Relaxed structures from a DFT study of the asymmetric 46.4° grain boundary (12 -11 5)/(16 -3 -5) (Σ29) in CsCl-type NiAl

They can include metastable forms and reference structures, such as a clean host or a free molecule. Learned potentials proposed many of the starting structures, and made any amorphous part.

A form of the boundary (183 Al and 183 Ni atoms), relaxed in r2SCAN:
366
Lattice="8.5913 0 0.0041 -3.8183 16.256 0.013 3.26 2.9515 31.4169" pbc="T T T"
Ni 2.897 1.411 0.108
Al 2.406 12.428 0.19
Ni -0.05 4.282 0.353
Al -0.498 15.261 0.423
Ni 5.653 7.137 0.472
Ni 2.931 10.019 0.507
Al 0.503 1.884 0.587
Ni -0.002 12.854 0.713
Al 6.148 4.722 0.893
Al 3.292 7.576 0.949
Al 0.543 10.469 1.018
Ni -2.878 15.707 0.954
Ni 6.721 2.33 1.101
Al -2.395 13.302 1.277
Ni 3.752 5.187 1.383
Ni 0.917 8.026 1.422
Ni -1.824 10.904 1.429
Al 3.333 16.172 1.435
Al 4.32 2.805 1.644
Ni 3.816 13.793 1.776
Ni 4.781 0.389 1.899
Al 1.386 5.617 1.893
Al -1.456 8.482 1.889
Al 4.353 11.413 1.986
Ni 1.945 3.257 2.163
Al 1.424 14.227 2.211
Ni -1.021 6.105 2.319
Ni 4.755 8.979 2.281
Al 2.381 0.815 2.445
Ni 1.969 11.861 2.549
Al -0.478 3.708 2.696
Al 5.2 6.527 2.843
Al 2.358 9.388 2.847
Ni -0.988 14.646 2.774
Ni 8.598 1.275 2.888
Al -0.491 12.25 3.052
Ni -0.009 9.781 3.346
Al 5.225 15.077 3.312
Ni 5.723 4.139 3.381
Ni 2.805 6.94 3.387
Al 6.208 1.723 3.451
Al 6.229 10.317 3.708
Al 0.439 7.385 3.813
Ni 2.8 15.506 3.847
Ni 3.854 2.151 3.921
Al 3.372 4.588 3.858
Ni 5.709 12.682 3.868
Ni 3.793 10.782 4.187
Al 3.37 13.152 4.225
Al 0.423 16.007 4.211
Ni 6.616 7.909 4.268
Al 1.449 2.647 4.416
Ni 1.027 5.015 4.454
Ni 0.953 13.635 4.51
Al 4.241 8.457 4.577
Al 7.248 5.515 4.718
Al 1.398 11.196 4.798
Ni -1.995 16.465 4.79
Ni 7.603 3.095 4.982
Al 8.038 0.667 5.167
Ni 1.815 8.793 5.193
Al -1.378 14.085 5.173
Ni 4.968 6.136 5.297
Ni -0.954 11.619 5.373
Ni 5.62 1.026 5.712
Al -0.594 9.167 5.673
Ni 4.93 14.585 5.725
Al 2.631 6.432 5.844
Al 5.188 3.71 5.865
Ni 5.628 10.15 5.907
Al 3.219 1.504 6.152
Ni 0.259 6.792 6.233
Al 2.624 14.786 6.35
Al 3.251 10.303 6.462
Ni 0.244 15.363 6.535
Ni 0.812 2.152 6.564
Al 5.125 12.38 6.74
Al 0.608 12.955 6.732
Ni 2.754 4.028 6.776
Al 4.991 8.199 6.986
Al 0.215 4.4 7.144
Ni 0.859 10.474 7.065
Al 7.05 2.235 7.17
Al 6.713 6.252 7.24
Al 5.135 16.31 7.538
Ni 2.521 8.237 7.557
Ni 4.657 2.225 7.797
Ni 4.33 6.067 7.809
Al -1.495 10.605 7.753
Ni 2.719 12.277 7.768
Al -1.593 14.277 7.963
Al 0.17 8.257 8.141
Ni 2.526 16.357 8.171
Al 2.174 2.158 8.446
Ni 4.661 10.301 8.361
Ni 4.398 14.198 8.365
Ni 6.368 4.148 8.453
Al 2.016 6.072 8.506
Ni 0.183 12.204 8.79
Al 0.147 16.302 8.777
Ni 6.423 8.229 8.898
Al 2.15 10.234 9.04
Ni 8.423 1.983 9.069
Al 3.977 4.083 9.094
Ni 8.25 5.998 9.112
Ni 6.314 12.312 9.217
Al 1.96 14.131 9.176
Al 4.009 8.098 9.476
Ni -2.184 16.21 9.588
Al 6.004 1.993 9.726
Ni 1.546 4.055 9.778
Ni -0.21 10.007 9.759
Al 4.015 12.184 9.818
Al 5.878 6.041 9.924
Ni 1.645 8.008 10.118
Ni -0.364 14.221 10.093
Al 3.991 16.107 10.112
Ni 3.619 1.956 10.347
Al 7.811 3.962 10.445
Al 5.987 10.11 10.369
Ni 3.483 5.971 10.564
Ni 1.709 12.074 10.624
Al 5.855 14.129 10.667
Al 7.849 7.924 10.83
Ni 1.62 16.056 10.774
Al 1.202 1.904 11.04
Ni 3.605 10.031 10.998
Al -0.729 12.033 11.149
Ni 5.425 3.922 11.151
Al 1.107 5.912 11.281
Ni 3.478 14.04 11.318
Ni 5.45 7.941 11.48
Al -0.741 16.086 11.548
Ni 7.422 1.808 11.667
Al 1.207 9.93 11.701
Al 3.037 3.869 11.802
Ni 5.464 12.003 11.854
Ni 7.31 5.837 11.993
Al 1.139 13.991 12.036
Al 3.064 7.871 12.146
Ni 5.436 16.015 12.168
Al 5.011 1.761 12.342
Ni 7.41 9.883 12.348
Ni 9.251 3.812 12.518
Al 4.935 5.812 12.645
Al 3.091 11.917 12.555
Ni -1.254 13.934 12.696
Ni 0.687 7.799 12.835
Al 3.056 15.942 12.833
Ni 2.63 1.746 13.017
Al 5.001 9.844 13.016
Al 6.871 3.723 13.168
Ni 0.694 11.85 13.212
Ni 2.55 5.754 13.328
Al 4.958 13.889 13.355
Al 6.881 7.758 13.509
Ni 0.694 15.903 13.548
Al 8.814 1.663 13.692
Ni 2.618 9.771 13.7
Ni 4.484 3.681 13.831
Al 6.903 11.799 13.855
Al 8.772 5.695 14.023
Ni 2.586 13.829 14.066
Ni 4.487 7.713 14.162
Al -1.7 15.852 14.195
Ni 6.426 1.594 14.347
Al 0.221 9.717 14.367
Al 2.108 3.631 14.531
Ni 4.521 11.749 14.528
Ni 6.377 5.633 14.678
Al 0.213 13.769 14.712
Al 2.103 7.649 14.865
Ni 4.505 15.789 14.852
Al 4.031 1.555 15.039
Ni 6.42 9.673 15.018
Ni 8.312 3.557 15.19
Al 2.134 11.688 15.222
Ni 6.425 13.713 15.349
Al 4 5.582 15.351
Ni 8.301 7.602 15.545
Al 2.126 15.735 15.558
Ni 1.637 1.49 15.706
Al 4.024 9.618 15.706
Al 5.921 3.501 15.854
Ni -0.253 11.635 15.868
Ni 1.623 5.523 16.064
Al 4.048 13.654 16.061
Al 5.914 7.548 16.191
Ni -0.264 15.679 16.223
Ni 1.628 9.564 16.394
Al 4.017 17.681 16.374
Al 5.944 11.587 16.547
Ni 3.543 3.447 16.561
Al 7.835 5.467 16.7
Ni 1.67 13.603 16.735
Ni 3.527 7.487 16.885
Al 5.94 15.605 16.881
Al 7.827 9.519 17.046
Ni 1.622 17.643 17.066
Al 9.748 3.384 17.218
Ni 5.462 5.407 17.346
Ni 3.561 11.524 17.251
Al -0.724 13.541 17.39
Al 1.144 7.437 17.557
Ni 3.564 15.555 17.582
Ni 5.43 9.466 17.713
Al -0.766 17.573 17.721
Ni 7.354 3.333 17.864
Al 1.167 11.479 17.903
Al 3.09 5.348 18.057
Ni 5.498 13.483 18.085
Ni 7.353 7.386 18.201
Al 1.177 15.513 18.245
Al 3.047 9.393 18.396
Ni 5.418 17.491 18.396
Al 4.992 3.294 18.579
Ni 7.36 11.437 18.577
Ni 9.302 5.302 18.716
Al 3.113 13.424 18.767
Al 4.956 7.319 18.858
Ni -1.203 15.424 18.895
Ni 0.637 9.353 19.064
Al 3.036 17.475 19.071
Ni 2.612 3.221 19.245
Al 4.984 11.366 19.266
Al 6.909 5.245 19.376
Ni 0.738 13.399 19.42
Ni 2.584 7.234 19.559
Al 5.011 15.367 19.61
Al 6.84 9.306 19.711
Ni 0.626 17.428 19.746
Al 8.789 3.15 19.864
Ni 2.597 11.296 19.932
Ni 4.57 5.196 20.095
Al 6.941 13.324 20.132
Al 8.777 7.203 20.264
Ni 2.623 15.314 20.262
Ni 4.443 9.205 20.414
Al 6.846 17.332 20.372
Ni 6.427 3.18 20.638
Al 0.199 11.313 20.583
Al 2.193 5.108 20.745
Ni 6.339 7.163 20.789
Ni 4.565 13.265 20.849
Al 2.061 9.126 21.044
Al 0.237 15.275 20.968
Ni 4.429 17.281 21.066
Al 4.057 3.129 21.3
Ni 8.412 5.016 21.32
Ni 6.403 11.228 21.295
Al 2.17 13.195 21.488
Al 4.032 7.053 21.595
Ni 6.502 15.182 21.635
Ni 8.258 9.229 21.653
Al 2.044 17.244 21.687
Ni 10.232 3.026 21.824
Al 4.039 11.138 21.937
Al 6.088 5.105 22.237
Ni 1.734 6.925 22.196
Ni -0.202 13.238 22.301
Al 4.071 15.153 22.318
Ni -0.375 17.253 22.344
Al 5.897 9.003 22.372
Ni 1.624 11.007 22.514
Al 7.901 2.934 22.636
Ni 7.865 7.033 22.623
Al 6.032 13.164 22.906
Ni 3.65 5.038 23.048
Ni 1.68 15.088 22.959
Al 5.874 17.078 22.967
Ni 3.387 8.935 23.051
Ni 5.521 2.879 23.242
Al 7.878 10.98 23.271
Al 9.64 4.959 23.45
Ni 5.329 6.96 23.645
Ni 3.718 13.17 23.603
Ni 3.391 17.011 23.616
Al 0.951 8.631 23.655
Al 2.913 2.926 23.874
Ni 5.526 10.999 23.856
Al 1.335 12.984 24.173
Al 0.997 17.001 24.243
Ni 7.189 8.762 24.347
Al 7.832 14.836 24.268
Al 3.057 11.037 24.427
Ni 5.293 15.208 24.636
Al 7.44 6.282 24.681
Al 2.923 6.856 24.672
Ni 7.235 17.084 24.849
Ni 7.804 3.873 24.877
Al 4.797 8.933 24.951
Al 5.423 4.45 25.062
Ni 7.789 12.444 25.179
Al 4.829 17.732 25.261
Ni 2.419 9.086 25.506
Al 2.86 15.526 25.547
Al 5.417 12.805 25.569
Ni 3.118 4.652 25.687
Al 8.642 10.069 25.739
Ni 2.427 18.21 25.7
Ni 9.002 7.617 26.039
Ni 3.08 13.101 26.116
Al 9.426 5.151 26.24
Ni 6.233 10.444 26.219
Al 0.01 18.569 26.246
Ni 0.445 16.142 26.431
Ni 10.043 2.771 26.623
Al 6.65 8.04 26.615
Al 0.8 13.721 26.695
Al 3.807 10.779 26.836
Ni 7.095 5.601 26.903
Ni 7.021 14.221 26.959
Al 6.599 16.59 26.996
Ni 1.432 11.327 27.145
Al 7.625 3.23 27.202
Al 4.678 6.084 27.188
Ni 4.255 8.454 27.226
Ni 2.339 6.554 27.545
Ni 4.194 17.085 27.491
Ni 5.248 3.731 27.566
Al 7.609 11.851 27.599
Al 4.676 14.649 27.554
Al 1.819 8.92 27.704
Ni 5.243 12.297 28.026
Ni 2.325 15.097 28.032
Al 1.84 17.513 27.962
Al 2.823 4.159 28.101
Ni 8.057 9.455 28.066
Al 8.539 6.986 28.361
Ni -0.55 17.962 28.525
Ni 9.036 4.59 28.639
Al 5.69 9.848 28.565
Al 2.848 12.709 28.569
Al 8.526 15.528 28.717
Ni 6.079 7.375 28.864
Al 5.667 18.422 28.967
Ni 3.292 10.257 29.132
Ni 9.069 13.132 29.094
Al 6.624 5.009 29.201
Ni 6.103 15.979 29.249
Al 3.695 7.823 29.427
Al 9.504 10.755 29.523
Al 6.662 13.619 29.519
Ni 3.267 18.847 29.514
Ni 4.232 5.444 29.637
Al 3.728 16.431 29.769
Al 4.714 3.064 29.978
Ni 9.872 8.333 29.984
Ni 7.131 11.211 29.99
Ni 4.296 14.049 30.029
Al 10.443 5.934 30.136
Ni 1.327 16.906 30.311
Al 7.505 8.767 30.395
Ni 10.925 3.529 30.458
Al 4.756 11.66 30.464
Al 1.9 14.514 30.52
Ni 8.05 6.383 30.7
Al 7.545 17.352 30.826
Ni 5.116 9.217 30.906
Ni 2.395 12.099 30.941
Al 8.546 3.975 30.989
Ni 8.097 14.954 31.06
Al 5.642 6.809 31.223
Ni 5.15 17.825 31.305
Al 2.748 9.663 31.409
Al 8.56 12.525 31.421

A form of the boundary (181 Al and 181 Ni atoms), relaxed in r2SCAN:
362
Lattice="8.5913 0 0.0044 -3.8183 16.256 0.0045 -3.5111 -6.9389 30.9517" pbc="T T T"
Ni 4.296 0 0
Al -1.909 8.128 0
Al 3.769 10.982 0.148
Al 1 13.866 0.229
Ni 1.373 2.854 0.255
Ni -1.36 5.723 0.293
Ni 4.268 8.596 0.532
Al 1.879 0.441 0.562
Al 7.605 3.297 0.715
Ni 1.377 11.425 0.652
Al 4.841 6.203 0.791
Ni -1.373 14.294 0.762
Ni 8.059 0.898 1.092
Al 1.875 9.011 1.061
Ni 5.22 3.752 1.198
Al -0.992 11.865 1.173
Ni 2.488 6.614 1.307
Al 4.811 14.758 1.283
Al 5.679 1.337 1.624
Ni -0.522 9.473 1.59
Ni 5.224 12.315 1.621
Al 2.853 4.195 1.717
Ni 2.441 15.205 1.739
Al 0.067 7.1 1.817
Ni 3.265 1.812 2.137
Al 5.692 9.915 2.073
Al 2.845 12.784 2.091
Ni 0.487 4.646 2.183
Al 0.003 15.689 2.324
Ni 6.277 7.565 2.363
Ni 3.278 10.402 2.495
Ni 0.473 13.264 2.508
Al 0.889 2.232 2.608
Al 6.699 5.115 2.611
Ni 1.408 -0.132 2.934
Al 3.824 8.016 2.885
Al 0.907 10.814 3.028
Ni 7.109 2.704 3.098
Ni 4.338 5.582 3.082
Al -1.938 13.68 3.103
Al 7.573 0.294 3.472
Al 4.72 3.098 3.588
Al 1.945 6.043 3.633
Ni 1.436 8.439 3.601
Ni -1.494 11.205 3.606
Ni 4.293 14.077 3.566
Ni -0.426 6.408 4.028
Al 4.723 11.688 3.989
Al 1.922 14.625 3.994
Ni 2.282 3.558 4.109
Al -0.899 8.851 4.061
Ni 5.199 0.715 4.245
Ni 2.293 12.219 4.418
Ni 5.318 9.338 4.544
Ni -0.56 15.09 4.539
Al 2.832 1.195 4.606
Al -0.076 4.009 4.636
Al 5.714 6.99 4.607
Al -0.084 12.732 4.798
Ni 6.116 4.602 4.854
Al 2.961 9.829 4.903
Ni 0.455 1.621 4.983
Al 0.819 -0.768 5.214
Ni 3.341 7.416 5.214
Al 3.754 4.968 5.356
Ni -2.499 13.031 5.411
Al 6.724 2.182 5.501
Ni 0.681 10.427 5.472
Ni 1.349 5.459 5.845
Al 3.659 13.429 5.84
Ni 7.097 -0.218 6.025
Ni 4.427 2.628 6.023
Al -1.658 10.647 6.062
Ni 1.248 14.341 6.135
Al -1.016 6.075 6.233
Al 0.932 8.103 6.205
Ni 4.566 11.019 6.405
Al 2.021 2.995 6.525
Ni 5.135 6.331 6.771
Al -1.122 14.526 6.781
Al 4.498 0.297 6.891
Ni -1.984 4.126 7.146
Ni 1.823 0.576 7.174
Ni -1.582 8.287 7.19
Al 0.676 12.349 7.197
Ni -3.526 14.506 7.349
Ni -0.168 2.268 7.359
Al 2.765 6.483 7.386
Al 4.52 8.601 7.385
Al 2.443 10.435 7.464
Al 4.387 4.28 7.838
Ni -1.8 12.428 7.791
Al 6.441 -1.745 7.987
Ni 0.391 6.437 8.019
Ni 0.058 10.192 7.989
Al 6.157 2.1 8.176
Al -4.176 12.389 8.368
Al -0.34 0.183 8.548
Ni 3.735 2.086 8.537
Ni 2.031 4.385 8.461
Al -2.093 6.253 8.632
Ni 0.303 14.295 8.65
Ni 2.095 8.353 8.698
Al -2.275 10.261 8.737
Al -0.324 4.191 8.899
Ni 2.083 12.293 9.154
Al 1.65 -1.903 9.262
Al 1.473 2.087 9.313
Ni 4.104 6.227 9.3
Ni 5.776 0.09 9.382
Al -0.322 8.242 9.358
Ni 3.935 10.193 9.379
Ni 5.925 4.118 9.743
Al -0.329 12.193 9.713
Ni -0.71 -1.942 9.895
Al 3.401 0.066 9.858
Ni -2.781 8.211 9.915
Al 1.698 6.212 9.971
Ni -0.87 2.03 10.098
Al 1.56 10.174 10.185
Ni -2.703 12.15 10.344
Al 3.493 4.046 10.357
Al 5.472 -2.032 10.604
Ni -0.678 6.082 10.559
Ni 1.043 0.001 10.708
Al 3.509 8.148 10.703
Al 5.313 1.999 10.808
Ni -0.832 10.102 10.826
Ni 1.104 3.992 10.97
Al 3.536 12.116 11.05
Ni 3.082 -2.047 11.181
Al -3.1 6.065 11.234
Al -1.316 -0.055 11.353
Ni 2.913 1.915 11.402
Ni 1.112 8.082 11.409
Al -3.204 10.052 11.501
Al -1.251 3.949 11.688
Ni 1.137 12.078 11.708
Al 0.676 -2.156 11.883
Ni 3.12 5.992 11.903
Ni 4.875 -0.097 12.009
Al -1.282 8.008 12.018
Al 0.583 1.894 12.167
Ni 3.001 10.009 12.238
Ni 4.95 3.913 12.333
Al -1.262 12.031 12.359
Ni 6.898 -2.209 12.553
Al 0.696 5.917 12.561
Al 2.515 -0.168 12.687
Ni -3.644 7.955 12.742
Ni -1.81 1.84 12.847
Al 0.619 9.965 12.888
Al 2.545 3.833 13.004
Ni -3.633 11.96 13.028
Al 4.472 -2.25 13.207
Ni -1.688 5.877 13.208
Ni 0.136 -0.239 13.382
Al 2.568 7.887 13.41
Al 4.4 1.791 13.501
Ni -1.772 9.901 13.548
Ni 0.167 3.794 13.691
Al 2.561 11.92 13.727
Ni 2.095 -2.314 13.874
Al 4.501 5.809 13.904
Al -2.248 -0.289 14.025
Ni 0.177 7.829 14.05
Ni 2.019 1.729 14.207
Al -4.133 9.848 14.241
Al -2.231 3.748 14.373
Ni 0.169 11.879 14.363
Al -0.298 -2.383 14.56
Ni 2.111 5.74 14.553
Ni 3.966 -0.343 14.688
Al -2.195 7.773 14.743
Al -0.35 1.677 14.877
Ni 2.07 9.795 14.925
Ni 3.965 3.681 15.029
Al -2.221 11.808 15.06
Ni 5.892 -2.424 15.214
Al -0.295 5.7 15.234
Al 1.592 -0.41 15.392
Ni 4.021 7.709 15.421
Ni -2.743 1.62 15.535
Al -0.314 9.74 15.564
Al 1.573 3.63 15.722
Ni -4.614 11.753 15.743
Al 3.499 -2.479 15.896
Ni -2.687 5.648 15.927
Ni -0.792 -0.466 16.031
Al 1.628 7.652 16.079
Al 3.473 1.556 16.213
Ni -2.689 9.672 16.268
Ni -0.834 3.589 16.404
Al 1.576 11.712 16.396
Ni 1.109 -2.55 16.593
Al 3.509 5.582 16.584
Al 5.411 -0.519 16.715
Ni -0.741 7.601 16.749
Ni 1.101 1.5 16.906
Al -5.066 9.618 16.927
Al -3.223 3.52 17.053
Ni -0.817 11.644 17.083
Al -1.284 -2.591 17.229
Ni 1.111 5.536 17.265
Ni 3.05 -0.572 17.408
Al -1.29 1.442 17.546
Al -3.122 7.538 17.456
Ni 1.142 9.569 17.574
Ni 2.966 3.453 17.748
Al -3.195 11.58 17.749
Ni 4.911 -2.63 17.928
Al -1.267 5.497 17.952
Al 0.659 -0.636 18.068
Ni 3.088 7.489 18.109
Ni 4.922 1.375 18.215
Al -1.237 9.497 18.27
Al 0.582 3.412 18.395
Ni -5.62 11.539 18.404
Al 2.54 -2.702 18.598
Ni -3.672 5.416 18.624
Ni -1.723 -0.679 18.718
Al 0.695 7.436 18.789
Al 2.56 1.321 18.938
Ni -3.597 9.427 18.947
Ni -1.842 3.338 19.053
Al 0.602 11.486 19.073
Ni 0.14 -2.749 19.248
Al 2.529 5.381 19.268
Al 4.482 -0.722 19.455
Ni 0.165 1.248 19.547
Ni -1.635 7.414 19.554
Al 2.593 9.384 19.603
Al 4.378 3.265 19.723
Ni -1.804 11.376 19.775
Al -2.258 -2.787 19.907
Ni 0.174 5.337 19.987
Ni 2.11 -0.772 20.13
Al -4.035 7.331 20.148
Ni 0.235 9.329 20.248
Al -2.231 1.181 20.253
Ni 1.955 3.247 20.398
Al -4.194 11.362 20.352
Ni 3.981 -2.821 20.612
Al -2.216 5.284 20.599
Al -0.282 -0.845 20.771
Ni 2.148 7.299 20.858
Ni 4.058 1.119 21.041
Al -0.42 3.117 20.985
Al -2.123 9.263 21.098
Ni 1.987 11.271 21.061
Al 1.607 -2.864 21.243
Ni -4.648 5.212 21.213
Ni -2.658 -0.863 21.577
Al 1.599 1.087 21.598
Al -0.195 7.243 21.643
Ni -4.498 9.24 21.574
Ni -2.827 3.102 21.656
Al -0.372 11.233 21.695
Ni -0.805 -2.964 21.802
Al 1.602 5.138 22.057
Al 3.553 -0.932 22.219
Ni 0.974 -4.966 22.306
Ni -0.817 0.976 22.258
Al 3.371 3.076 22.324
Ni -2.457 7.243 22.419
Al 1.617 9.146 22.409
Ni -0.753 4.945 22.496
Al 5.454 -3.06 22.589
Al -4.879 7.23 22.78
Ni 0.887 2.892 22.937
Ni 1.22 -0.863 22.968
Al -5.163 11.074 22.969
Al -3.109 5.05 23.118
Ni 3.078 -3.099 23.165
Al -1.166 -1.105 23.492
Ni 4.803 -5.176 23.608
Al -3.242 0.729 23.571
Al -1.487 2.846 23.57
Ni 1.445 7.062 23.598
Al 0.602 -3.02 23.76
Ni 2.86 1.042 23.766
Ni 3.262 5.203 23.81
Ni -0.545 8.753 23.782
Al -3.22 9.032 24.065
Al 2.4 -5.197 24.175
Ni -3.857 2.999 24.186
Al -0.743 6.335 24.431
Ni -3.288 -1.69 24.551
Al 2.294 3.254 24.723
Ni 0.03 -5.011 24.821
Al 0.346 1.226 24.751
Al 2.935 -1.318 24.894
Ni -3.149 6.702 24.933
Ni -5.819 9.548 24.931
Al -2.381 -4.1 25.116
Ni -0.071 3.87 25.112
Ni 3.776 -3.701 25.545
Ni 0.597 -1.097 25.484
Al -5.447 7.147 25.455
Al -2.476 4.362 25.6
Ni -2.064 1.913 25.743
Al 0.459 10.098 25.743
Ni 0.823 7.709 25.973
Al -1.683 -0.499 26.054
Ni -4.838 4.728 26.102
Al 1.362 -3.403 26.158
Al -4.437 2.34 26.349
Al 1.354 5.32 26.32
Ni 1.837 -5.761 26.417
Ni -4.041 -0.008 26.412
Al -1.554 8.135 26.35
Ni -1.015 -2.889 26.539
Ni -3.921 8.614 26.712
Ni -1.004 5.771 26.847
Al 2.176 0.478 26.896
Ni 1.704 2.922 26.928
Al -0.645 -5.295 26.963
Al -3.445 -2.359 26.967
Al -0.667 3.287 27.323
Ni -3.015 -4.748 27.39
Ni 2.772 -1.876 27.35
Ni -0.158 0.89 27.355
Al -3.442 6.232 27.368
Al -6.295 9.036 27.484
Al 3.216 -4.351 27.853
Al 0.371 -1.485 27.929
Ni -3.06 3.748 27.874
Ni -5.831 6.625 27.858
Ni -0.13 9.462 28.022
Al -2.547 1.313 28.071
Al -5.421 4.215 28.346
Al 0.389 7.097 28.348
Ni 0.804 -3.935 28.449
Ni -2 -1.072 28.462
Al 1.275 -6.36 28.632
Ni -4.999 1.764 28.593
Ni 0.79 4.684 28.773
Ni -1.987 7.518 28.819
Al -1.567 -3.454 28.865
Al -4.415 -0.585 28.883
Al 1.211 2.23 29.139
Ni -1.163 -5.875 29.217
Al -1.575 5.134 29.239
Ni -3.947 -2.986 29.335
Al -4.402 7.992 29.332
Ni 1.8 -0.143 29.366
Ni -1.21 2.716 29.649
Al -3.533 -5.428 29.674
Al 2.27 -2.535 29.783
Ni -3.942 5.577 29.759
Al -0.597 0.319 29.895
Ni -6.782 8.431 29.865
Ni 2.65 -4.965 30.195
Al -3.563 3.127 30.165
Al -6.327 6.033 30.241
Ni -0.099 -2.096 30.304
Ni -2.991 0.733 30.424
Al -0.601 8.888 30.394
Al 0.278 -4.536 30.727
Ni 2.638 3.606 30.663
Ni -0.095 6.476 30.701
Al -2.491 -1.653 30.808
